Relaxed structures from a DFT study of AlMe2Cl adsorbed on bare amorphous Al2O3

They can include metastable forms and reference structures, such as a clean host or a free molecule. Learned potentials proposed many of the starting structures, and made any amorphous part.

A slab (Al37C2ClH12O57), relaxed in r2SCAN+rVV10 with the first 52 atoms held:
109
Lattice="10.3634 0 0 -0.0736 10.699 0 0 0 31" pbc="T T F"
H 0.559 4.656 5
H 9.607 0.713 5.199
H 5.632 10.403 5.731
O 0.467 5.129 5.829
O 9.748 10.666 5.761
H 9.216 6.821 6.071
O 5.081 10.394 6.52
H 5.85 3.325 6.611
H 1.074 0.032 6.696
O 8.667 6.339 6.703
O 9.895 2.857 6.856
O 7.309 9.059 6.923
O 7.394 1.112 7.008
O 5.21 2.731 7.013
O 2.407 3.369 7.13
Al 9.449 4.684 7.081
Al 1.776 5.05 7.104
O 2.843 6.349 7.106
Al 8.641 10.293 7.097
O 1.708 0.529 7.281
Al 1.059 2.227 7.485
Al 5.694 1.061 7.626
O 7.882 4.029 7.639
O 9.609 8.793 7.656
Al 8.473 2.212 7.85
Al 5.698 9.097 7.78
Al 8.071 7.673 7.858
O 3.776 9.044 8.201
Al 3.864 3.176 8.336
O 0.419 4.942 8.326
O 9.387 0.712 8.424
Al 3.141 7.388 8.432
O 4.031 1.361 8.509
O 6.329 7.542 8.528
Al 2.936 10.63 8.5
O 5.972 10.427 8.972
Al 6.879 4.149 9.114
O 0.801 2.328 9.245
O 5.134 4.168 9.174
Al 10.305 8.272 9.16
O 1.593 7.613 9.329
O 9.011 7.104 9.36
O 7.605 2.534 9.503
O 2.728 4.054 9.619
Al 0.226 0.58 9.739
O 4.096 6.629 9.674
Al 0.954 4.024 9.782
O 1.936 10.629 9.955
O 7.274 5.504 10.122
Al 5.875 6.843 10.183
O 9.971 9.604 10.252
Al 4.009 4.947 10.604
Al 5.89 10.113 10.678
Al 8.956 6.041 10.775
Al 8.098 1.83 10.997
O 10.147 4.615 11.005
Al 1.833 7.176 11.047
O 6.289 8.393 11.146
O 9.78 1.376 11.176
O 7.254 0.367 11.478
O 0.105 7.335 11.485
O 4.402 10.545 11.544
O 2.45 5.628 11.628
O 4.577 3.476 11.689
O 5.202 5.955 11.651
Al 2.528 10.364 11.687
O 2.553 8.521 11.907
Al 10.105 9.011 11.941
O 2.343 1.5 12.214
O 7.586 2.802 12.416
Al 0.594 1.378 12.521
O 8.535 5.843 12.501
O 0.773 10.322 12.54
Al 3.499 2.632 12.825
Al 5.921 3.255 12.838
Al 6.901 8.338 12.819
O 8.542 9.046 12.783
Al 9.897 4.641 12.887
Al 7.795 10.621 13.139
O 0.003 2.884 13.197
Al 4.847 0.041 13.326
Al 2.382 5.386 13.397
Al 5.096 6.058 13.37
O 5.001 1.804 13.51
O 6.274 9.854 13.593
Al 2.671 8.38 13.726
Al 8.734 2.632 13.879
O 2.996 3.884 13.853
O 6.078 4.651 13.901
O 0.704 5.555 13.855
O 3.512 6.718 13.902
O 6.442 7.074 13.865
O 3.41 9.926 13.935
Al 7.678 5.687 14.078
O 8.682 0.969 14.175
O 8.693 4.249 14.417
O 1.104 8.156 14.38
Al 0.142 6.87 14.905
O 8.749 6.819 15.068
Al 8.418 7.044 16.833
H 8.964 9.542 16.814
H 6.339 5.532 16.929
Cl 0.392 6.517 17.108
H 7.241 9.287 17.073
H 7.786 4.594 17.282
C 8.236 8.912 17.334
C 7.306 5.562 17.446
H 8.366 9.084 18.406
H 7.069 5.632 18.511

A slab (Al37C2ClH12O57), relaxed in r2SCAN+rVV10 with the first 52 atoms held:
109
Lattice="10.3634 0 0 -0.0736 10.699 0 0 0 31" pbc="T T F"
H 0.559 4.656 5
H 9.607 0.713 5.199
H 5.632 10.403 5.731
O 0.467 5.129 5.829
O 9.748 10.666 5.761
H 9.216 6.821 6.071
O 5.081 10.394 6.52
H 5.85 3.325 6.611
H 1.074 0.032 6.696
O 8.667 6.339 6.703
O 9.895 2.857 6.856
O 7.309 9.059 6.923
O 7.394 1.112 7.008
O 5.21 2.731 7.013
O 2.407 3.369 7.13
Al 9.449 4.684 7.081
Al 1.776 5.05 7.104
O 2.843 6.349 7.106
Al 8.641 10.293 7.097
O 1.708 0.529 7.281
Al 1.059 2.227 7.485
Al 5.694 1.061 7.626
O 7.882 4.029 7.639
O 9.609 8.793 7.656
Al 8.473 2.212 7.85
Al 5.698 9.097 7.78
Al 8.071 7.673 7.858
O 3.776 9.044 8.201
Al 3.864 3.176 8.336
O 0.419 4.942 8.326
O 9.387 0.712 8.424
Al 3.141 7.388 8.432
O 4.031 1.361 8.509
O 6.329 7.542 8.528
Al 2.936 10.63 8.5
O 5.972 10.427 8.972
Al 6.879 4.149 9.114
O 0.801 2.328 9.245
O 5.134 4.168 9.174
Al 10.305 8.272 9.16
O 1.593 7.613 9.329
O 9.011 7.104 9.36
O 7.605 2.534 9.503
O 2.728 4.054 9.619
Al 0.226 0.58 9.739
O 4.096 6.629 9.674
Al 0.954 4.024 9.782
O 1.936 10.629 9.955
O 7.274 5.504 10.122
Al 5.875 6.843 10.183
O 9.971 9.604 10.252
Al 4.009 4.947 10.604
Al 5.89 10.113 10.678
Al 8.956 6.04 10.775
Al 8.098 1.83 10.997
O 10.148 4.615 11.005
Al 1.833 7.176 11.047
O 6.289 8.394 11.146
O 9.78 1.376 11.176
O 7.253 0.368 11.479
O 0.105 7.335 11.486
O 4.402 10.545 11.544
O 2.45 5.628 11.629
O 4.577 3.476 11.689
O 5.203 5.955 11.65
Al 2.527 10.363 11.688
O 2.553 8.52 11.908
Al 10.104 9.012 11.941
O 2.342 1.5 12.215
O 7.586 2.803 12.416
Al 0.594 1.379 12.521
O 8.535 5.843 12.501
O 0.772 10.322 12.54
Al 3.499 2.633 12.825
Al 5.92 3.255 12.837
Al 6.901 8.338 12.819
O 8.542 9.047 12.784
Al 9.898 4.642 12.888
Al 7.794 10.622 13.14
O 0.002 2.885 13.197
Al 4.847 0.042 13.326
Al 2.382 5.387 13.398
Al 5.096 6.058 13.369
O 5.001 1.804 13.51
O 6.273 9.854 13.594
Al 2.671 8.38 13.727
Al 8.733 2.633 13.879
O 2.995 3.884 13.853
O 6.078 4.651 13.9
O 0.704 5.555 13.857
O 3.513 6.718 13.903
O 6.442 7.074 13.865
O 3.409 9.926 13.935
Al 7.678 5.687 14.078
O 8.68 0.97 14.176
O 8.692 4.25 14.417
O 1.107 8.155 14.386
Al 0.142 6.871 14.908
O 8.749 6.822 15.066
Al 8.409 7.037 16.829
H 8.947 9.538 16.845
H 6.332 5.515 16.89
Cl 0.382 6.514 17.112
H 7.222 9.273 17.08
H 7.775 4.583 17.272
C 8.216 8.898 17.349
C 7.291 5.551 17.423
H 8.332 9.06 18.424
H 7.034 5.625 18.483

A slab (Al37C2ClH12O57), relaxed in r2SCAN+rVV10 with the first 52 atoms held:
109
Lattice="10.3634 0 0 -0.0736 10.699 0 0 0 31" pbc="T T F"
H 0.559 4.656 5
H 9.607 0.713 5.199
H 5.632 10.403 5.731
O 0.467 5.129 5.829
O 9.748 10.666 5.761
H 9.216 6.821 6.071
O 5.081 10.394 6.52
H 5.85 3.325 6.611
H 1.074 0.032 6.696
O 8.667 6.339 6.703
O 9.895 2.857 6.856
O 7.309 9.059 6.923
O 7.394 1.112 7.008
O 5.21 2.731 7.013
O 2.407 3.369 7.13
Al 9.449 4.684 7.081
Al 1.776 5.05 7.104
O 2.843 6.349 7.106
Al 8.641 10.293 7.097
O 1.708 0.529 7.281
Al 1.059 2.227 7.485
Al 5.694 1.061 7.626
O 7.882 4.029 7.639
O 9.609 8.793 7.656
Al 8.473 2.212 7.85
Al 5.698 9.097 7.78
Al 8.071 7.673 7.858
O 3.776 9.044 8.201
Al 3.864 3.176 8.336
O 0.419 4.942 8.326
O 9.387 0.712 8.424
Al 3.141 7.388 8.432
O 4.031 1.361 8.509
O 6.329 7.542 8.528
Al 2.936 10.63 8.5
O 5.972 10.427 8.972
Al 6.879 4.149 9.114
O 0.801 2.328 9.245
O 5.134 4.168 9.174
Al 10.305 8.272 9.16
O 1.593 7.613 9.329
O 9.011 7.104 9.36
O 7.605 2.534 9.503
O 2.728 4.054 9.619
Al 0.226 0.58 9.739
O 4.096 6.629 9.674
Al 0.954 4.024 9.782
O 1.936 10.629 9.955
O 7.274 5.504 10.122
Al 5.875 6.843 10.183
O 9.971 9.604 10.252
Al 4.009 4.947 10.604
Al 5.867 10.145 10.685
Al 8.933 6.027 10.776
O 10.131 4.595 10.942
Al 8.088 1.903 11.04
Al 1.817 7.176 11.056
O 9.783 1.397 11.189
O 6.254 8.418 11.168
O 7.269 0.377 11.443
O 0.062 7.301 11.491
O 2.438 5.623 11.615
O 5.21 5.949 11.641
O 4.372 10.541 11.591
O 4.493 3.489 11.744
Al 2.469 10.373 11.704
Al 10.065 8.989 11.912
O 2.511 8.506 11.966
O 2.236 1.45 12.34
O 7.515 2.857 12.369
O 8.553 5.637 12.541
O 0.747 10.237 12.563
Al 0.414 1.285 12.672
Al 9.963 4.542 12.728
Al 5.9 3.228 12.848
Al 6.865 8.417 12.845
O 8.527 9.045 12.78
Al 3.425 2.611 12.875
Al 7.863 10.695 13.071
O 0.069 2.95 13.326
Al 4.834 0.045 13.373
Al 2.381 5.363 13.38
Al 5.107 6.071 13.353
O 4.94 1.804 13.552
O 6.34 9.966 13.633
O 0.667 5.545 13.726
O 6.494 7.069 13.818
Al 2.66 8.35 13.789
O 9.092 0.95 13.896
O 2.916 3.86 13.915
O 6.044 4.654 13.917
O 3.516 6.685 13.901
O 3.49 9.832 14.049
Al 7.636 5.604 14.056
Al 9.285 2.538 14.628
O 1.161 8.054 14.598
O 8.54 4.119 14.859
Al 0.138 6.748 14.912
O 8.771 6.527 15.204
Al 9.075 5.093 16.332
H 1.35 4.733 16.367
Cl 10.061 2.274 16.611
C 0.717 5.578 16.646
H 1.376 6.465 16.603
H 6.935 4.739 17.659
H 0.55 5.519 17.728
C 7.972 4.976 17.915
H 7.958 5.927 18.457
H 8.311 4.206 18.611

A slab (Al37C2ClH12O57), relaxed in r2SCAN+rVV10 with the first 52 atoms held:
109
Lattice="10.3634 0 0 -0.0736 10.699 0 0 0 31" pbc="T T F"
H 0.559 4.656 5
H 9.607 0.713 5.199
H 5.632 10.403 5.731
O 0.467 5.129 5.829
O 9.748 10.666 5.761
H 9.216 6.821 6.071
O 5.081 10.394 6.52
H 5.85 3.325 6.611
H 1.074 0.032 6.696
O 8.667 6.339 6.703
O 9.895 2.857 6.856
O 7.309 9.059 6.923
O 7.394 1.112 7.008
O 5.21 2.731 7.013
O 2.407 3.369 7.13
Al 9.449 4.684 7.081
Al 1.776 5.05 7.104
O 2.843 6.349 7.106
Al 8.641 10.293 7.097
O 1.708 0.529 7.281
Al 1.059 2.227 7.485
Al 5.694 1.061 7.626
O 7.882 4.029 7.639
O 9.609 8.793 7.656
Al 8.473 2.212 7.85
Al 5.698 9.097 7.78
Al 8.071 7.673 7.858
O 3.776 9.044 8.201
Al 3.864 3.176 8.336
O 0.419 4.942 8.326
O 9.387 0.712 8.424
Al 3.141 7.388 8.432
O 4.031 1.361 8.509
O 6.329 7.542 8.528
Al 2.936 10.63 8.5
O 5.972 10.427 8.972
Al 6.879 4.149 9.114
O 0.801 2.328 9.245
O 5.134 4.168 9.174
Al 10.305 8.272 9.16
O 1.593 7.613 9.329
O 9.011 7.104 9.36
O 7.605 2.534 9.503
O 2.728 4.054 9.619
Al 0.226 0.58 9.739
O 4.096 6.629 9.674
Al 0.954 4.024 9.782
O 1.936 10.629 9.955
O 7.274 5.504 10.122
Al 5.875 6.843 10.183
O 9.971 9.604 10.252
Al 4.009 4.947 10.604
Al 5.838 10.149 10.688
Al 8.946 6.032 10.767
Al 8.092 1.864 11.039
O 10.145 4.619 10.95
Al 1.831 7.181 11.056
O 6.23 8.416 11.142
O 9.776 1.397 11.155
O 7.236 0.379 11.469
O 0.078 7.305 11.486
O 2.452 5.625 11.612
O 5.212 5.953 11.643
O 4.349 10.543 11.597
Al 2.446 10.374 11.706
O 4.522 3.485 11.753
Al 10.058 8.984 11.906
O 2.536 8.495 11.976
O 2.182 1.464 12.326
O 7.547 2.761 12.533
O 8.55 5.678 12.518
O 0.758 10.217 12.541
Al 0.357 1.274 12.695
Al 3.386 2.603 12.836
Al 9.984 4.598 12.76
Al 6.836 8.385 12.807
O 8.505 8.986 12.752
Al 5.855 3.189 12.942
Al 7.846 10.62 13.099
O 10.259 2.956 13.274
Al 4.821 0.03 13.388
Al 2.392 5.374 13.373
Al 5.105 6.058 13.355
O 4.865 1.785 13.537
O 6.307 9.908 13.605
O 9.191 0.863 13.736
O 0.693 5.603 13.729
O 6.476 7.071 13.825
Al 2.669 8.356 13.798
O 2.896 3.855 13.887
O 6.07 4.659 13.915
O 3.524 6.679 13.914
Al 7.653 5.672 14.04
Al 8.638 2.554 14.09
O 3.479 9.837 14.077
O 1.19 8.095 14.648
O 8.645 4.239 14.75
Al 0.162 6.797 14.926
O 8.78 6.619 15.211
Cl 7.201 1.805 15.592
Al 9.081 5.147 16.251
H 1.624 6.094 16.32
H 1.06 4.498 16.517
C 0.719 5.537 16.615
H 7.079 4.533 17.67
H 0.626 5.766 17.68
C 8.143 4.684 17.869
H 8.51 3.745 18.292
H 8.237 5.451 18.641
